Relaxed structures from a DFT study of Mg on Ge's site in Ge (Fd-3m); at the measured lattice

They can include metastable forms, forms that only their symmetry keeps from distorting, and reference structures, such as a clean host or a free molecule. Many lattices were held, and may come from another functional. Learned potentials proposed many of the starting structures, and made any amorphous part.

A supercell with the defect (215 Ge and 1 Mg atoms, charge -2), relaxed in r2SCAN:
216
Lattice="-16.9712 0.0001 0 -0.0001 16.9732 0 0 0 -16.9735" pbc="T T T"
Ge -16.266 0.701 -16.266
Ge -10.598 0.717 -16.265
Ge -4.95 0.706 -16.265
Ge -13.437 3.536 -16.264
Ge -7.786 3.528 -16.266
Ge -2.119 3.542 -16.269
Ge -4.969 6.346 -16.279
Ge -16.265 6.388 -16.269
Ge -10.608 6.366 -16.265
Ge -13.459 9.196 -16.268
Ge -7.772 9.196 -16.269
Ge -10.613 12.02 -16.266
Ge -4.927 12.021 -16.269
Ge -2.12 14.828 -16.269
Ge -13.415 14.873 -16.275
Ge -7.778 14.851 -16.264
Ge -2.143 9.171 -16.245
Ge -16.239 12.048 -16.226
Ge -12.021 2.123 -14.851
Ge -6.362 2.123 -14.852
Ge -0.706 2.124 -14.854
Ge -14.858 4.961 -14.862
Ge -9.191 4.953 -14.852
Ge -3.534 4.958 -14.853
Ge -12.03 7.789 -14.862
Ge -6.357 7.78 -14.853
Ge -9.191 10.609 -14.855
Ge -6.354 13.43 -14.862
Ge -9.191 16.266 -14.851
Ge -3.526 16.258 -14.862
Ge -0.744 7.772 -14.844
Ge -3.545 10.571 -14.843
Ge -14.83 10.652 -14.835
Ge -12.024 13.44 -14.849
Ge -0.666 13.456 -14.835
Ge -14.847 16.264 -14.85
Ge -16.265 9.197 -13.46
Ge -2.12 12.021 -13.46
Ge -13.437 0.707 -13.437
Ge -7.777 0.706 -13.437
Ge -2.123 0.706 -13.438
Ge -16.263 3.537 -13.437
Ge -10.608 3.538 -13.437
Ge -4.948 3.538 -13.44
Ge -2.109 6.347 -13.419
Ge -13.44 6.369 -13.441
Ge -7.776 6.367 -13.44
Ge -10.608 9.192 -13.438
Ge -4.969 9.205 -13.419
Ge -13.411 12.012 -13.41
Ge -7.777 12.024 -13.438
Ge -4.947 14.847 -13.44
Ge -16.274 14.876 -13.41
Ge -10.608 14.85 -13.437
Ge -14.848 2.123 -12.024
Ge -9.191 2.123 -12.024
Ge -3.536 2.123 -12.025
Ge -0.708 4.937 -12.009
Ge -12.023 4.955 -12.027
Ge -6.361 4.954 -12.026
Ge -14.858 7.79 -12.033
Ge -9.191 7.78 -12.026
Ge -3.534 7.78 -12.03
Ge -12.001 10.611 -12.005
Ge -6.378 10.607 -12.009
Ge -0.705 10.611 -12.038
Ge -14.847 13.44 -12.024
Ge -9.191 13.439 -12.024
Ge -3.526 13.429 -12.033
Ge -12.022 16.266 -12.023
Ge -6.36 16.265 -12.027
Ge -0.705 16.287 -12.005
Ge -16.262 0.716 -10.596
Ge -10.608 0.706 -10.608
Ge -4.95 0.706 -10.61
Ge -13.435 3.537 -10.609
Ge -7.777 3.537 -10.61
Ge -2.122 3.529 -10.601
Ge -16.263 6.365 -10.61
Ge -10.608 6.365 -10.61
Ge -4.948 6.367 -10.611
Ge -13.436 9.192 -10.608
Ge -7.786 9.193 -10.601
Ge -2.119 9.196 -10.615
Ge -16.266 12.021 -10.611
Ge -10.598 12.025 -10.596
Ge -4.95 12.024 -10.61
Ge -13.437 14.85 -10.605
Ge -7.778 14.852 -10.609
Ge -2.124 14.85 -10.609
Ge -12.022 2.121 -9.194
Ge -6.363 2.123 -9.195
Ge -0.708 2.123 -9.196
Ge -14.848 4.952 -9.195
Ge -9.192 4.952 -9.195
Ge -3.535 4.953 -9.196
Ge -12.021 7.778 -9.195
Ge -6.362 7.779 -9.196
Ge -0.706 7.782 -9.196
Ge -14.851 10.608 -9.194
Ge -9.192 10.608 -9.196
Ge -3.533 10.609 -9.196
Ge -12.023 13.438 -9.191
Ge -6.363 13.439 -9.196
Ge -0.707 13.436 -9.194
Ge -14.85 16.264 -9.191
Ge -9.193 16.265 -9.193
Ge -3.537 16.266 -9.195
Ge -13.436 0.703 -7.776
Ge -7.779 0.706 -7.778
Ge -2.123 0.716 -7.789
Ge -16.262 3.523 -7.789
Ge -10.608 3.535 -7.779
Ge -4.95 3.538 -7.778
Ge -13.437 6.365 -7.779
Ge -7.777 6.365 -7.779
Ge -2.123 6.365 -7.779
Ge -16.267 9.193 -7.773
Ge -10.598 9.192 -7.789
Ge -4.95 9.192 -7.779
Ge -13.439 12.022 -7.774
Ge -7.791 12.025 -7.789
Ge -2.122 12.02 -7.773
Ge -16.265 14.848 -7.774
Ge -10.611 14.85 -7.775
Ge -4.95 14.85 -7.779
Ge -14.849 2.118 -6.363
Ge -9.193 2.121 -6.364
Ge -3.537 2.123 -6.365
Ge -0.705 4.932 -6.386
Ge -12.022 4.951 -6.365
Ge -6.361 4.955 -6.364
Ge -14.847 7.777 -6.362
Ge -9.192 7.779 -6.365
Ge -3.526 7.789 -6.357
Ge -12.004 10.605 -6.382
Ge -6.382 10.611 -6.386
Ge -0.707 10.608 -6.354
Ge -14.862 13.426 -6.351
Ge -9.196 13.437 -6.363
Ge -3.538 13.44 -6.362
Ge -12.027 16.261 -6.36
Ge -6.364 16.265 -6.364
Ge -0.711 16.283 -6.382
Ge -7.778 3.537 -4.951
Ge -16.275 6.338 -4.976
Ge -13.415 9.203 -4.972
Ge -7.778 9.192 -4.95
Ge -4.977 12.012 -4.975
Ge -2.111 14.871 -4.971
Ge -16.265 0.702 -4.947
Ge -10.611 0.703 -4.95
Ge -4.95 0.706 -4.949
Ge -13.437 3.533 -4.949
Ge -2.124 3.536 -4.95
Ge -10.608 6.364 -4.949
Ge -4.947 6.368 -4.947
Ge -2.119 9.196 -4.927
Ge -16.271 12.015 -4.921
Ge -10.613 12.022 -4.947
Ge -13.443 14.843 -4.943
Ge -7.781 14.85 -4.949
Ge -0.666 7.763 -3.555
Ge -3.551 10.652 -3.555
Ge -12.023 2.119 -3.537
Ge -6.363 2.123 -3.538
Ge -0.707 2.121 -3.535
Ge -14.847 4.952 -3.539
Ge -9.191 4.952 -3.538
Ge -3.526 4.96 -3.528
Ge -12.024 7.777 -3.539
Ge -6.354 7.79 -3.529
Ge -14.839 10.562 -3.546
Ge -9.193 10.608 -3.535
Ge -12.035 13.425 -3.524
Ge -6.362 13.44 -3.539
Ge -0.753 13.445 -3.545
Ge -14.862 16.252 -3.525
Ge -9.196 16.264 -3.537
Ge -3.538 16.263 -3.539
Ge -13.439 0.702 -2.121
Ge -7.791 0.717 -2.124
Ge -2.122 0.701 -2.12
Ge -16.266 3.539 -2.12
Ge -10.598 3.524 -2.123
Ge -4.95 3.537 -2.123
Ge -13.411 6.338 -2.112
Ge -7.777 6.365 -2.123
Ge -2.119 6.387 -2.12
Ge -16.241 9.154 -2.146
Ge -10.614 9.194 -2.119
Ge -4.927 9.197 -2.121
Ge -13.465 12.015 -2.114
Ge -7.776 12.02 -2.12
Ge -2.161 12.048 -2.146
Ge -16.271 14.823 -2.115
Ge -10.612 14.848 -2.121
Ge -4.977 14.876 -2.111
Ge -14.831 7.764 -0.75
Ge -14.851 2.122 -0.708
Ge -9.191 2.123 -0.707
Ge -3.533 2.123 -0.708
Ge -12.001 4.932 -0.71
Ge -6.378 4.936 -0.706
Ge -0.705 4.966 -0.709
Ge -9.191 7.782 -0.709
Ge -3.544 7.771 -0.671
Ge -12.033 10.608 -0.707
Ge -6.349 10.61 -0.71
Mg -0.699 10.62 -0.716
Ge -14.84 13.448 -0.661
Ge -9.193 13.436 -0.707
Ge -3.552 13.456 -0.75
Ge -12.005 16.283 -0.703
Ge -6.383 16.287 -0.71
Ge -0.707 16.254 -0.707
